Relaxed structures from a DFT study of interstitial Fe in YAl3N4 (Cm)

They can include metastable forms and reference structures, such as a clean host or a free molecule. Learned potentials proposed many of the starting structures, and made any amorphous part.

A periodic cell (Al27FeN36Y9, charge +2), relaxed in r2SCAN:
73
Lattice="0 -9.8123 0 9.1326 0 5.0285 -8.6343 -4.9061 5.0669" pbc="T T T"
Y 0 -6.57 0.036
Y 0.002 -3.213 0.035
N 0.144 -4.893 1.324
N 0.201 -8.254 1.41
N 0.201 -1.533 1.412
Al 2.011 -8.035 2.047
Al 2.011 -1.752 2.047
Al 1.852 -4.893 2.077
Al -1.391 -8.119 2.445
Al -1.356 -4.893 2.435
Al -1.393 -1.666 2.447
Fe 0.662 -9.799 2.551
N -1.106 -9.797 3.437
N 4.673 -8.146 3.411
N -1.224 -6.523 3.421
N -1.224 -3.263 3.421
N 4.674 -1.642 3.411
N 4.731 -4.895 3.452
N 1.255 -11.357 3.933
N -4.634 -9.799 3.944
N 1.253 -8.24 3.935
N 1.285 -4.893 3.942
N -4.653 -13.071 3.973
N -4.651 -6.526 3.972
Al 6.292 -8.159 4.448
Al -5.545 -4.894 4.441
Al 6.292 -1.627 4.448
Al -5.519 -11.427 4.461
Al -5.518 -8.171 4.46
Al 0.37 -6.523 4.459
Al 6.331 -4.893 4.486
Al 0.371 -3.263 4.459
Al 0.407 -9.799 4.773
Y 3.198 -11.438 5.044
Y -2.696 -9.801 5.01
Y 3.2 -8.163 5.045
Y 3.216 -4.893 5.046
Y -2.723 -13.067 5.054
Y -2.723 -6.537 5.054
N -2.555 -11.409 6.383
N 3.323 -9.801 6.388
N -2.556 -8.194 6.384
N 3.347 -6.538 6.386
N -2.593 -4.896 6.383
N 3.348 -3.249 6.387
N -5.779 -11.382 6.507
N -5.778 -8.217 6.507
N 6.021 -8.17 6.499
N 0.092 -6.539 6.497
N 6.016 -4.892 6.503
N 0.09 -3.247 6.497
N 6.023 -1.616 6.5
N -5.884 -14.705 6.561
N 0.1 -9.799 6.626
Al 5.035 -9.799 7.112
Al 5.047 -6.518 7.13
Al -0.882 -4.894 7.107
Al 5.047 -3.266 7.133
Al -0.877 -11.445 7.177
Al -0.877 -8.153 7.177
Al -4.009 -11.398 7.514
Al -4.009 -8.203 7.515
Al 1.864 -6.537 7.485
Al -4.026 -4.894 7.536
Al 1.863 -3.25 7.485
Al 1.883 -9.8 7.56
N 1.977 -11.444 8.513
N 1.978 -8.157 8.512
N 1.976 -4.894 8.456
N -1.487 -14.704 8.978
N -1.426 -11.451 9.034
N -1.425 -8.147 9.034
Y 0.446 -4.895 9.992

A periodic cell (Al27FeN36Y9, charge +2, atomic moments summing to 1.9 μB), relaxed in r2SCAN:
73
Lattice="0 -9.8123 0 9.1326 0 5.0285 -8.6343 -4.9061 5.0669" pbc="T T T"
Y -0.008 -6.597 0.063
Y -0.007 -3.222 0.058
N 0.146 -4.909 1.328
N 0.184 -8.309 1.421
N 0.185 -1.512 1.42
Al 2.039 -8.117 2.022
Al 2.041 -1.699 2.017
Al 1.855 -4.907 2.08
Al -1.361 -4.908 2.436
Al -1.432 -8.152 2.475
Al -1.432 -1.661 2.476
Fe 0.566 -9.816 2.602
N 4.671 -8.177 3.423
N -1.22 -6.539 3.413
N -1.223 -3.276 3.411
N 4.67 -1.638 3.425
N -1.256 -9.811 3.533
N 4.725 -4.908 3.45
N 1.225 -11.34 3.932
N -4.687 -9.813 3.944
N 1.229 -8.278 3.938
N 1.285 -4.904 3.942
N -4.636 -6.553 3.952
N 7.207 -6.563 3.988
N -4.639 -3.26 3.952
N 7.204 -3.248 3.988
Al -5.503 -4.908 4.432
Al -5.535 -11.454 4.457
Al -5.534 -8.173 4.455
Al 6.289 -8.179 4.46
Al 0.37 -6.536 4.454
Al 6.329 -4.907 4.491
Al 0.366 -3.275 4.453
Al 6.287 -1.632 4.462
Al 0.35 -9.808 4.824
Y 3.173 -11.437 5.039
Y 3.181 -8.192 5.044
Y 3.215 -4.907 5.05
Y -2.717 -13.074 5.052
Y -2.807 -9.814 5.096
Y -2.714 -6.553 5.052
N -2.554 -11.451 6.418
N 3.31 -9.817 6.399
N -2.555 -8.175 6.419
N 3.348 -6.563 6.374
N -2.553 -4.908 6.372
N 3.346 -3.25 6.374
N -5.79 -11.416 6.511
N -5.787 -8.212 6.509
N 6.012 -8.19 6.499
N 0.106 -6.555 6.497
N -5.74 -4.909 6.476
N 6.011 -4.906 6.501
N 0.105 -3.258 6.496
N 6.013 -1.624 6.499
N 0.089 -9.811 6.668
Al 5.025 -9.814 7.125
Al 5.046 -6.542 7.122
Al -0.861 -4.907 7.098
Al 5.044 -3.27 7.121
Al -0.875 -11.467 7.199
Al -0.877 -8.156 7.2
Al -4.014 -11.432 7.536
Al -4.015 -8.195 7.538
Al 1.871 -6.553 7.48
Al -3.995 -4.908 7.51
Al 1.869 -3.261 7.481
Al 1.881 -9.815 7.584
N 2.012 -4.907 8.442
N 1.957 -11.47 8.527
N 1.959 -8.158 8.524
N -1.479 -4.905 8.976
Y 0.465 -4.911 9.948

A periodic cell (Al27FeN36Y9, charge +4, atomic moments summing to 1.9 μB), relaxed in r2SCAN:
73
Lattice="0 -9.8123 0 9.1326 0 5.0285 -8.6343 -4.9061 5.0669" pbc="T T T"
Y 0.024 -9.758 0.045
Y 0.025 -3.362 0.054
N 0.154 -1.651 1.289
N 0.211 -8.017 1.427
N 0.217 -5.109 1.442
Al 2.106 -8.318 2.025
Al 2.117 -4.799 2.052
Al 1.866 -1.65 2.053
Al -1.443 -8.253 2.409
Al -1.45 -4.867 2.413
Al -1.362 -1.651 2.394
Fe 0.642 -6.556 2.545
N -1.202 -9.825 3.373
N 4.67 -8.218 3.386
N -1.064 -6.558 3.393
N 4.666 -4.899 3.381
N -1.201 -3.293 3.368
N 4.751 -1.651 3.435
N 1.258 -8.037 3.882
N -4.619 -6.557 3.938
N 1.263 -5.051 3.901
N 1.286 -1.648 3.907
N -4.653 -9.83 3.952
N -4.65 -3.281 3.953
Al -5.54 -11.462 4.378
Al 0.369 -9.846 4.435
Al -5.512 -8.186 4.438
Al 6.288 -8.205 4.421
Al -5.51 -4.928 4.434
Al 6.29 -4.907 4.416
Al 0.372 -3.268 4.436
Al 6.349 -1.65 4.474
Al 0.45 -6.541 4.856
Y -2.715 -9.812 5.019
Y 3.209 -8.187 5.03
Y -2.67 -6.559 4.996
Y 3.223 -4.928 5.041
Y -2.711 -3.302 5.016
Y 3.227 -1.65 5.022
N -2.594 -11.465 6.337
N 3.345 -9.815 6.364
N -2.544 -8.164 6.365
N 3.309 -6.563 6.387
N -2.545 -4.951 6.363
N 3.347 -3.296 6.367
N 0.098 -9.81 6.451
N 6.01 -8.182 6.476
N -5.777 -8.133 6.483
N -5.775 -4.983 6.479
N 6.008 -4.934 6.474
N 0.096 -3.3 6.452
N 6.017 -1.649 6.487
N -5.885 -11.465 6.574
N 0.094 -6.555 6.654
Al -0.883 -11.463 7.046
Al 5.039 -9.842 7.111
Al 5.022 -6.562 7.104
Al 5.041 -3.266 7.113
Al -0.872 -8.213 7.175
Al -0.875 -4.898 7.174
Al -3.979 -11.466 7.535
Al 1.861 -9.811 7.452
Al -3.991 -8.145 7.498
Al -3.991 -4.968 7.499
Al 1.861 -3.304 7.451
Al 1.885 -6.56 7.575
N 1.975 -11.464 8.414
N 1.966 -8.211 8.514
N 1.97 -4.906 8.508
N -1.508 -11.461 8.925
N -1.397 -14.706 9.033
N -1.395 -8.217 9.035
Y 0.423 -11.465 9.887

A periodic cell (Al27FeN36Y9, charge +4, atomic moments summing to 3.7 μB), relaxed in r2SCAN:
73
Lattice="0 -9.8123 0 9.1326 0 5.0285 -8.6343 -4.9061 5.0669" pbc="T T T"
Y 0.028 -9.753 0.066
Y 0.027 -3.373 0.069
N 0.161 -1.655 1.286
N 0.216 -7.995 1.449
N 0.211 -5.135 1.452
Al 2.167 -8.249 2.003
Al 2.161 -4.866 2.015
Al 1.875 -1.651 2.048
Al -1.503 -8.248 2.423
Al -1.502 -4.87 2.423
Al -1.36 -1.653 2.387
Fe 0.49 -6.567 2.601
N -1.198 -9.823 3.357
N 4.665 -8.201 3.384
N 4.667 -4.914 3.381
N -1.197 -3.295 3.356
N 4.754 -1.652 3.428
N -1.229 -6.557 3.458
N -4.632 -9.82 3.932
N 1.245 -8.012 3.879
N -4.666 -6.556 3.925
N 1.253 -5.085 3.885
N -4.632 -3.289 3.933
N 1.289 -1.648 3.898
Al -5.5 -11.461 4.4
Al 0.373 -9.847 4.421
Al -5.52 -8.198 4.427
Al 6.287 -8.196 4.417
Al -5.518 -4.914 4.425
Al 6.29 -4.913 4.414
Al 0.377 -3.268 4.42
Al 6.355 -1.65 4.475
Al 0.439 -6.544 4.905
Y -2.701 -9.81 5.014
Y 3.2 -8.182 5.026
Y 3.214 -4.933 5.031
Y -2.7 -3.303 5.013
Y 3.228 -1.65 5.014
Y -2.771 -6.557 5.07
N -2.547 -11.464 6.322
N 0.12 -9.806 6.442
N 3.348 -9.813 6.351
N -2.532 -8.191 6.39
N 3.295 -6.561 6.386
N -2.533 -4.922 6.39
N 0.118 -3.304 6.444
N 3.349 -3.299 6.353
N -5.73 -11.462 6.475
N -5.776 -8.151 6.481
N 5.993 -8.178 6.458
N -5.774 -4.965 6.478
N 5.991 -4.934 6.457
N 6.021 -1.649 6.48
N 0.096 -6.553 6.691
Al -0.854 -11.461 7.034
Al 5.037 -9.845 7.101
Al 5.009 -6.557 7.105
Al 5.038 -3.265 7.102
Al -0.863 -8.219 7.189
Al -0.864 -4.888 7.19
Al -3.954 -11.464 7.493
Al 1.874 -9.815 7.452
Al -3.987 -8.164 7.512
Al -3.986 -4.951 7.513
Al 1.874 -3.299 7.45
Al 1.89 -6.558 7.595
N 2.005 -11.463 8.42
N 1.958 -8.222 8.518
N 1.959 -4.893 8.517
N -1.493 -11.46 8.92
N -1.392 -14.698 9.049
N -1.391 -8.221 9.048
Y 0.44 -11.471 9.875

A periodic cell (Al27FeN36Y9), relaxed in r2SCAN:
73
Lattice="0 -9.8123 0 9.1326 0 5.0285 -8.6343 -4.9061 5.0669" pbc="T T T"
Y 0.026 -9.718 0.095
Y 0.026 -3.366 0.093
N 0.148 -1.637 1.329
N 0.305 -8.048 1.494
N 0.305 -5.033 1.495
Al 2.22 -8.008 1.782
Al 2.224 -5.078 1.777
Al 1.853 -1.637 2.094
Al -1.379 -1.638 2.435
Al -1.331 -8.185 2.519
Al -1.33 -4.901 2.522
Fe 0.763 -6.537 2.822
N -1.263 -9.843 3.429
N 4.72 -8.169 3.391
N 4.722 -4.919 3.392
N -1.263 -3.243 3.433
N 4.735 -1.637 3.407
N -1.27 -6.546 3.52
N -4.61 -9.75 3.791
N -4.612 -3.331 3.788
N -4.688 -6.538 3.877
N 1.257 -11.447 3.967
N 7.212 -9.78 4.017
N 7.212 -3.302 4.018
Al -5.409 -11.448 4.192
N 0.946 -8.075 4.31
N 0.935 -5.007 4.317
Al -5.52 -8.179 4.374
Al -5.522 -4.901 4.375
Al 0.31 -9.809 4.539
Al 6.31 -8.16 4.483
Al 6.309 -4.923 4.485
Al 0.309 -3.272 4.543
Al 6.342 -1.635 4.474
Y 3.053 -8.12 4.886
Y 3.047 -4.962 4.881
Y -2.784 -13.069 5.047
Y -2.78 -9.828 5.048
Al 0.166 -6.544 4.992
Y 3.218 -1.638 5.015
Y -2.831 -6.542 5.062
N -5.349 -11.45 6.075
N 3.337 -9.737 6.278
N 3.301 -6.54 6.333
N 3.336 -3.349 6.276
N -2.427 -11.449 6.377
N -2.535 -8.186 6.389
N -2.535 -4.898 6.388
N 5.997 -1.636 6.444
N -5.741 -8.183 6.463
N 6.079 -8.147 6.472
N -5.744 -4.901 6.464
N 6.079 -4.935 6.474
N 0.107 -13.07 6.583
N 0.105 -9.825 6.579
N 0.02 -6.543 6.843
Al 5.066 -9.749 7.006
Al 5.065 -3.335 7.005
Al 5.037 -6.54 7.05
Al -0.797 -11.448 7.166
Al -0.881 -8.221 7.237
Al -0.88 -4.863 7.236
Al 1.881 -9.786 7.443
Al 1.882 -3.3 7.444
Al -3.889 -11.449 7.474
Al -3.995 -8.178 7.513
Al -3.996 -4.909 7.512
Al 1.87 -6.543 7.553
N 2.032 -11.448 8.392
N 1.96 -8.198 8.515
N 1.958 -4.888 8.516
N -1.418 -11.447 9.034
Y 0.54 -11.447 10.03

A periodic cell (Al27FeN36Y9, atomic moments summing to 2 μB), relaxed in r2SCAN:
73
Lattice="0 -9.8123 0 9.1326 0 5.0285 -8.6343 -4.9061 5.0669" pbc="T T T"
Y 0.149 -6.543 0.102
N 0.07 -8.289 1.339
N 0.068 -4.798 1.341
N 0.149 -1.638 1.377
Al 1.701 -8.545 2.121
Al 1.692 -4.534 2.131
Al 1.855 -1.636 2.108
Al -1.372 -8.204 2.488
Al -1.375 -4.881 2.49
Al -1.339 -1.637 2.492
Fe 2.19 -6.54 2.837
N -1.223 -6.543 3.444
N -1.235 -9.826 3.503
N 4.858 -8.228 3.46
N 4.857 -4.867 3.459
N -1.238 -3.26 3.505
N 4.729 -1.64 3.452
N -4.616 -9.791 3.929
N -4.642 -6.546 3.946
N -4.616 -3.299 3.927
N 1.273 -11.449 3.986
N 1.21 -8.192 4.011
N 7.331 -6.545 4.036
N 1.207 -4.889 4.017
Al -5.467 -11.453 4.391
Al -5.507 -4.917 4.45
Al -5.51 -8.175 4.453
Al 6.407 -8.184 4.512
Al 6.406 -4.906 4.51
Al 6.327 -1.638 4.481
Al 0.361 -9.833 4.556
Al 0.316 -6.543 4.574
Al 0.358 -3.251 4.559
Y 3.266 -8.153 4.965
Y -2.739 -6.548 5.039
Y 3.265 -4.938 4.966
Y -2.743 -13.057 5.114
Y -2.742 -9.847 5.113
Y 3.221 -1.639 5.054
N -5.591 -11.464 6.319
N 3.365 -9.793 6.361
N -2.545 -8.166 6.386
N 3.381 -6.547 6.361
N -2.544 -4.928 6.385
N 3.364 -3.297 6.36
N -2.478 -11.452 6.476
N 6.043 -8.18 6.518
N -5.797 -8.1 6.542
N 0.112 -6.545 6.542
N -5.794 -4.989 6.54
N 6.041 -4.908 6.517
N 6.036 -1.638 6.503
N 0.124 -9.81 6.556
N 0.123 -3.279 6.558
Al 5.068 -9.8 7.108
Al -0.855 -8.179 7.148
Al 5.071 -6.545 7.115
Al -0.856 -4.911 7.148
Al 5.067 -3.288 7.108
Al -0.795 -11.451 7.219
Al 1.901 -9.804 7.486
Al -3.976 -8.17 7.547
Al 1.916 -6.546 7.475
Al -3.975 -4.922 7.546
Al 1.902 -3.286 7.486
Al -3.946 -11.454 7.611
N 2.018 -11.451 8.463
N 2.02 -8.175 8.475
N 2.022 -4.917 8.473
N -1.411 -8.153 9.008
N -1.409 -4.937 9.009
Y 0.491 -8.124 10.04
Y 0.494 -4.964 10.04

A periodic cell (Al27FeN36Y9, atomic moments summing to 3.6 μB), relaxed in r2SCAN:
73
Lattice="0 -9.8123 0 9.1326 0 5.0285 -8.6343 -4.9061 5.0669" pbc="T T T"
Y 0.089 -6.546 0.079
N -0.019 -8.265 1.339
N -0.017 -4.832 1.34
N 0.102 -1.641 1.433
Al 1.668 -8.289 2.094
Al 1.676 -4.811 2.09
Al 1.814 -1.64 2.151
Al -1.398 -11.453 2.523
Al -1.41 -8.207 2.526
Fe 3.374 -6.558 2.505
Al -1.405 -4.888 2.528
N 4.897 -8.178 3.447
N -1.329 -9.825 3.538
N -1.236 -6.55 3.451
N 4.906 -4.898 3.457
N -1.332 -3.269 3.537
N 4.693 -1.635 3.465
N -4.714 -13.067 3.944
N -4.711 -9.833 3.94
N 1.221 -11.453 4.012
N 1.172 -8.236 3.965
N -4.641 -6.542 3.989
N 7.202 -6.541 4.021
N 1.167 -4.859 3.96
Al -5.659 -11.449 4.298
Al 0.319 -9.825 4.528
Al -5.535 -8.175 4.492
Al 0.376 -6.547 4.467
Al -5.539 -4.914 4.492
Al 0.317 -3.269 4.524
Al 6.309 -1.637 4.5
Al 6.406 -8.28 4.648
Al 6.408 -4.8 4.658
Y 3.203 -8.142 4.929
Y 3.2 -4.951 4.918
Y 3.166 -11.45 5.081
Y -8.613 -8.119 5.07
Y -2.703 -6.549 5.062
Y -8.622 -4.978 5.068
Y -2.825 -13.023 5.156
Y -2.828 -9.872 5.154
N -6.329 -11.445 6.088
N 3.383 -9.765 6.34
N 3.384 -3.329 6.34
N -2.099 -11.447 6.387
N -2.561 -8.184 6.407
N 3.338 -6.542 6.354
N -2.564 -4.905 6.405
N 0.201 -9.722 6.524
N 0.092 -6.543 6.524
N 0.201 -3.37 6.522
N 6.001 -1.639 6.518
N -5.852 -8.164 6.562
N 6.003 -8.185 6.562
N -5.855 -4.923 6.564
N 6.007 -4.903 6.57
Al -0.421 -11.453 7.131
Al 5.043 -9.806 7.135
Al -0.85 -8.171 7.147
Al 5.016 -6.542 7.143
Al -0.853 -4.916 7.145
Al 5.042 -3.283 7.138
Al 1.913 -9.727 7.442
Al 1.913 -3.362 7.442
Al -4.023 -8.171 7.537
Al 1.876 -6.543 7.47
Al -4.026 -4.914 7.535
Al -2.945 -11.441 7.953
N 1.824 -11.45 8.275
N 2.013 -8.154 8.49
N 2.008 -4.934 8.492
N -1.398 -8.136 9.045
N -1.406 -4.947 9.043

A periodic cell (Al27FeN36Y9, charge -2), relaxed in r2SCAN:
73
Lattice="0 -9.8123 0 9.1326 0 5.0285 -8.6343 -4.9061 5.0669" pbc="T T T"
N 0.055 -8.257 1.439
N 0.203 -5.024 1.364
N 0.182 -1.646 1.369
N 2.814 -6.722 2.2
Al 1.851 -5.003 2.225
Al 1.808 -1.664 2.268
N 2.798 -9.847 2.37
Al 1.645 -8.319 2.386
Al -1.386 -8.193 2.546
Al -1.332 -4.944 2.451
Al -1.338 -1.634 2.473
Al 4.691 -9.8 2.599
N -1.274 -3.305 3.416
N -1.332 -9.861 3.531
N -1.297 -6.526 3.503
N 4.886 -4.931 3.459
N 4.908 -1.693 3.474
N 5.011 -8.207 3.59
N -4.643 -9.637 3.728
N -4.557 -3.139 3.667
Al -5.503 -11.31 3.881
N -4.674 -6.436 3.856
N 1.14 -11.507 4.079
N 1.214 -4.914 4.05
Al -5.524 -4.711 4.065
N 1.038 -8.202 4.16
Al -5.533 -8.086 4.32
Al 6.484 -4.938 4.473
Al 0.302 -3.308 4.517
Al 6.48 -1.63 4.479
Al 0.258 -9.855 4.589
Al 6.564 -8.168 4.57
Al 0.291 -6.534 4.566
Y 3.188 -8.119 4.789
Y 3.218 -11.346 4.869
Y 3.258 -4.902 4.934
Y -2.793 -13.089 5.113
Y -8.251 -11.572 5.068
Y -2.89 -9.893 5.095
Y -8.528 -8.237 5.111
Y -2.812 -6.517 5.091
Y -8.349 -4.912 5.058
Fe -5.376 -12.645 5.676
N 3.378 -9.697 6.219
N 3.414 -3.209 6.186
N 3.383 -6.568 6.266
N -2.559 -8.21 6.357
N 6.079 -4.896 6.431
N 6.094 -1.575 6.43
N -2.454 -11.468 6.474
N 0.066 -9.781 6.532
N 6.104 -8.12 6.509
N 0.062 -6.543 6.529
N -2.521 -4.927 6.466
N 0.064 -3.284 6.476
N -5.791 -8.214 6.632
Al 5.146 -3.215 6.928
Al 5.103 -9.694 6.959
Al 5.085 -6.527 7.029
Al -0.864 -8.178 7.134
Al -0.761 -11.443 7.197
Al -0.812 -4.899 7.184
Al 1.851 -3.226 7.233
Al 1.846 -9.7 7.303
Al 1.858 -6.53 7.344
Al -3.948 -8.202 7.571
Al -3.875 -11.54 7.66
N 1.947 -11.37 8.106
N 1.976 -4.854 8.176
N 1.97 -8.116 8.408
N -1.298 -8.189 9.024
N -1.165 -11.443 9.096
N -1.206 -4.918 9.08

A periodic cell (Al27FeN36Y9, charge -4), relaxed in r2SCAN:
73
Lattice="0 -9.8123 0 9.1326 0 5.0285 -8.6343 -4.9061 5.0669" pbc="T T T"
N 0.051 -8.302 1.441
N 0.229 -5.011 1.389
N 0.174 -1.713 1.411
N 2.837 -6.703 2.249
Al 1.645 -8.386 2.397
Al 1.787 -4.971 2.4
Al 1.778 -1.761 2.384
N 2.811 -9.916 2.532
Al -1.425 -8.207 2.529
Al -1.326 -4.945 2.473
Al -1.338 -1.651 2.512
N 2.839 -3.37 2.665
Al 4.742 -3.305 2.687
Al 4.73 -0.024 2.655
N -1.417 -9.845 3.549
N -1.379 -6.561 3.508
N 5.045 -4.984 3.543
N -1.318 -3.322 3.456
N -4.637 -9.63 3.569
N 5.068 -8.214 3.565
N -4.612 -6.323 3.607
N -4.576 -3.085 3.645
N 5.04 -1.659 3.562
Al -5.522 -11.259 3.786
Al -5.555 -7.978 4.025
Al -5.523 -4.692 3.959
N 0.995 -11.474 4.166
N 1.003 -8.213 4.161
N 1.055 -4.988 4.163
Al 6.628 -8.177 4.543
Al 6.614 -4.933 4.513
Al 6.592 -1.635 4.528
Al 0.174 -9.845 4.608
Al 0.194 -6.58 4.595
Al 0.239 -3.32 4.566
Y 3.195 -8.125 4.728
Y 3.228 -4.821 4.79
Y 3.18 -1.587 4.753
Y -2.839 -13.094 5.112
Y -8.167 -11.589 5.098
Y -3.022 -9.851 5.106
Y -8.305 -8.249 5.072
Y -2.958 -6.558 5.086
Y -8.259 -4.973 5.081
Fe -5.425 -12.521 5.679
N 3.386 -9.745 6.104
N 3.387 -6.508 6.118
N 3.424 -3.217 6.173
N -2.464 -11.453 6.434
N -2.591 -8.21 6.422
N 6.112 -8.119 6.428
N -2.56 -4.952 6.437
N 6.155 -4.861 6.41
N 6.149 -1.583 6.432
N 0.013 -9.78 6.521
N -0.003 -6.54 6.516
N 0.02 -3.289 6.502
Al 5.114 -9.722 6.846
Al 5.111 -6.462 6.87
Al 5.164 -3.201 6.893
Al -0.765 -11.434 7.187
Al 1.828 -9.702 7.171
Al -0.86 -8.172 7.161
Al 1.837 -6.486 7.191
Al -0.839 -4.916 7.176
Al 1.833 -3.215 7.199
Al -3.803 -11.521 7.704
N 1.917 -11.346 8.057
N 1.935 -8.093 8.118
N 1.956 -4.843 8.121
N -1.089 -11.463 9.095
N -1.173 -8.183 9.056
N -1.127 -4.915 9.083

A periodic cell (Al27FeN36Y9, charge -3, atomic moments summing to 0.5 μB), relaxed in r2SCAN:
73
Lattice="0 -9.8123 0 9.1326 0 5.0285 -8.6343 -4.9061 5.0669" pbc="T T T"
N 0.062 -8.299 1.447
N 0.232 -5.014 1.385
N 0.212 -1.712 1.402
N 2.834 -6.707 2.228
Al 1.657 -8.385 2.399
Al 1.791 -4.986 2.397
Al 1.771 -1.749 2.43
N 2.808 -9.925 2.502
Al -1.414 -8.203 2.526
Al -1.318 -4.944 2.47
N 2.83 -3.368 2.503
Al -1.321 -1.653 2.499
Al 4.721 -0.025 2.65
Al 4.729 -3.306 2.667
N -1.307 -3.318 3.446
N -1.395 -9.849 3.533
N -1.361 -6.557 3.502
N 5.026 -4.98 3.537
N -4.629 -9.625 3.594
N 5.054 -8.214 3.57
N -4.569 -3.078 3.643
N 5.025 -1.668 3.557
N -4.64 -6.349 3.674
Al -5.526 -11.261 3.792
Al -5.53 -8.011 3.899
Al -5.526 -4.668 3.985
N 1.008 -11.484 4.187
N 1.015 -8.216 4.167
N 1.072 -4.983 4.165
Al 6.613 -8.17 4.549
Al 6.593 -4.94 4.515
Al 6.576 -1.633 4.524
Al 0.185 -9.846 4.608
Al 0.21 -6.58 4.591
Al 0.237 -3.326 4.575
Y 3.195 -8.115 4.734
Y 3.227 -4.828 4.794
Y 3.188 -1.573 4.767
Y -2.83 -13.094 5.114
Y -8.183 -11.596 5.096
Y -2.977 -9.866 5.105
Y -8.331 -8.255 5.06
Y -2.909 -6.55 5.089
Y -8.289 -4.957 5.076
Fe -5.423 -12.519 5.673
N 3.387 -9.735 6.126
N 3.385 -6.502 6.149
N 3.422 -3.215 6.168
N -2.454 -11.46 6.445
N -2.604 -8.212 6.408
N 6.105 -8.11 6.447
N -2.56 -4.946 6.444
N 6.142 -4.866 6.428
N 6.147 -1.575 6.435
N 0.007 -9.775 6.525
N -0.008 -6.542 6.521
N 0.026 -3.297 6.513
Al 5.127 -9.721 6.853
Al 5.11 -6.456 6.898
Al 5.164 -3.199 6.891
Al -0.762 -11.44 7.196
Al 1.812 -9.71 7.172
Al -0.878 -8.174 7.161
Al 1.821 -6.471 7.2
Al -0.846 -4.911 7.183
Al 1.837 -3.217 7.199
Al -3.81 -11.525 7.695
N 1.916 -11.345 8.058
N 1.932 -8.091 8.139
N 1.96 -4.841 8.14
N -1.1 -11.461 9.101
N -1.186 -8.187 9.065
N -1.146 -4.913 9.089

A periodic cell (Al27FeN36Y9, charge -3, atomic moments summing to 2.4 μB), relaxed in r2SCAN:
73
Lattice="0 -9.8123 0 9.1326 0 5.0285 -8.6343 -4.9061 5.0669" pbc="T T T"
N 0.068 -8.285 1.44
N 0.213 -4.986 1.387
N 0.212 -1.7 1.404
N 2.816 -6.695 2.22
Al 1.668 -8.387 2.395
Al 1.781 -4.962 2.388
Al 1.765 -1.722 2.441
Al -1.405 -8.2 2.528
Al -1.332 -4.938 2.474
N 2.821 -3.347 2.511
Al -1.316 -1.648 2.505
N 2.817 -9.92 2.648
Al 4.726 -9.841 2.677
Al 4.721 -3.301 2.67
N -1.391 -9.847 3.537
N -1.366 -6.55 3.502
N 5.025 -4.972 3.534
N -1.313 -3.314 3.461
N -4.583 -9.623 3.562
N 5.05 -8.197 3.566
N -4.615 -6.399 3.632
N 5.036 -1.677 3.566
N -4.612 -12.909 3.665
Al -5.49 -11.224 3.715
Al -5.513 -8.034 3.862
Al -5.539 -4.759 4.004
N 1.002 -11.487 4.197
N 1.004 -8.207 4.167
N 1.077 -4.978 4.157
Al 6.612 -8.169 4.535
Al 6.593 -4.929 4.514
Al 6.586 -1.639 4.527
Al 0.188 -9.841 4.608
Al 0.208 -6.574 4.588
Al 0.246 -3.325 4.581
Y 3.189 -8.142 4.737
Y 3.235 -4.833 4.811
Y 3.196 -1.58 4.781
Y -2.814 -13.093 5.117
Y -8.214 -11.555 5.106
Y -2.973 -9.862 5.107
Y -8.317 -8.24 5.064
Y -2.921 -6.542 5.086
Y -8.286 -4.957 5.079
Fe -5.448 -12.51 5.635
N 3.392 -9.753 6.146
N 3.386 -6.515 6.135
N 3.422 -3.22 6.19
N -2.462 -11.463 6.446
N -2.61 -8.205 6.41
N 6.127 -8.116 6.423
N -2.571 -4.938 6.448
N 6.138 -4.867 6.423
N 6.159 -1.589 6.436
N 0.002 -9.779 6.524
N -0.016 -6.544 6.513
N 0.016 -3.292 6.511
Al 5.158 -9.721 6.829
Al 5.118 -6.475 6.873
Al 5.16 -3.208 6.902
Al -0.77 -11.439 7.193
Al 1.799 -9.718 7.176
Al -0.879 -8.172 7.159
Al 1.817 -6.479 7.186
Al -0.845 -4.914 7.184
Al 1.832 -3.232 7.206
Al -3.82 -11.511 7.696
N 1.921 -11.354 8.083
N 1.934 -8.099 8.13
N 1.948 -4.857 8.117
N -1.102 -11.453 9.098
N -1.171 -8.188 9.065
N -1.154 -4.912 9.078

A periodic cell (Al27FeN36Y9, charge -3, atomic moments summing to 3.6 μB), relaxed in r2SCAN:
73
Lattice="0 -9.8123 0 9.1326 0 5.0285 -8.6343 -4.9061 5.0669" pbc="T T T"
N 0.1 -8.288 1.443
N 0.206 -5.015 1.401
N 0.22 -1.707 1.399
N 2.831 -6.736 2.314
Al 1.67 -8.391 2.435
Al 1.792 -5.004 2.385
Al 1.771 -1.742 2.437
Al -1.387 -8.201 2.523
Al -1.328 -4.946 2.469
N 2.819 -3.371 2.506
Al -1.309 -1.653 2.492
N 2.811 -9.936 2.598
Al 4.717 -9.852 2.679
Al 4.817 -6.617 2.653
Al 4.716 -3.31 2.669
N -1.288 -3.318 3.433
N -1.383 -9.853 3.524
N -1.362 -6.557 3.507
N 5.028 -4.971 3.545
N -4.593 -9.591 3.556
N 5.06 -8.22 3.572
N -4.63 -6.352 3.637
N 5.029 -1.687 3.575
N -4.574 -12.86 3.749
Al -5.593 -11.154 3.733
Al -5.533 -8.006 3.857
Al -5.555 -4.719 3.944
N 1.019 -11.492 4.201
N 1.006 -8.221 4.191
N 1.088 -4.993 4.164
Al 6.618 -8.171 4.536
Al 6.596 -4.924 4.518
Al 6.586 -1.648 4.53
Al 0.184 -9.852 4.608
Al 0.208 -6.582 4.595
Al 0.263 -3.337 4.553
Y 3.201 -8.126 4.741
Y 3.243 -4.824 4.817
Y 3.203 -1.587 4.806
Y -2.716 -13.108 5.134
Y -8.22 -11.566 5.092
Y -2.975 -9.865 5.087
Y -8.289 -8.267 5.077
Y -2.927 -6.561 5.077
Y -8.281 -4.957 5.077
Fe -5.388 -12.44 5.624
N 3.395 -9.744 6.139
N 3.393 -6.508 6.143
N 3.439 -3.226 6.23
N -2.478 -11.452 6.446
N -2.622 -8.216 6.407
N 6.138 -8.107 6.429
N -2.586 -4.972 6.449
N 6.14 -4.856 6.434
N 6.158 -1.582 6.442
N -0.022 -9.77 6.509
N -0.024 -6.547 6.514
N -0.026 -3.307 6.478
Al 5.157 -9.711 6.832
Al 5.126 -6.462 6.876
Al 5.177 -3.19 6.935
Al 1.777 -9.7 7.14
Al -0.771 -11.43 7.192
Al -0.89 -8.173 7.16
Al 1.807 -6.476 7.176
Al -0.857 -4.931 7.186
Al 1.793 -3.223 7.173
N 1.859 -11.352 8
N 1.923 -8.09 8.111
N 1.932 -4.841 8.099
N -1.12 -11.452 9.086
N -1.16 -8.189 9.071
N -1.149 -4.92 9.083
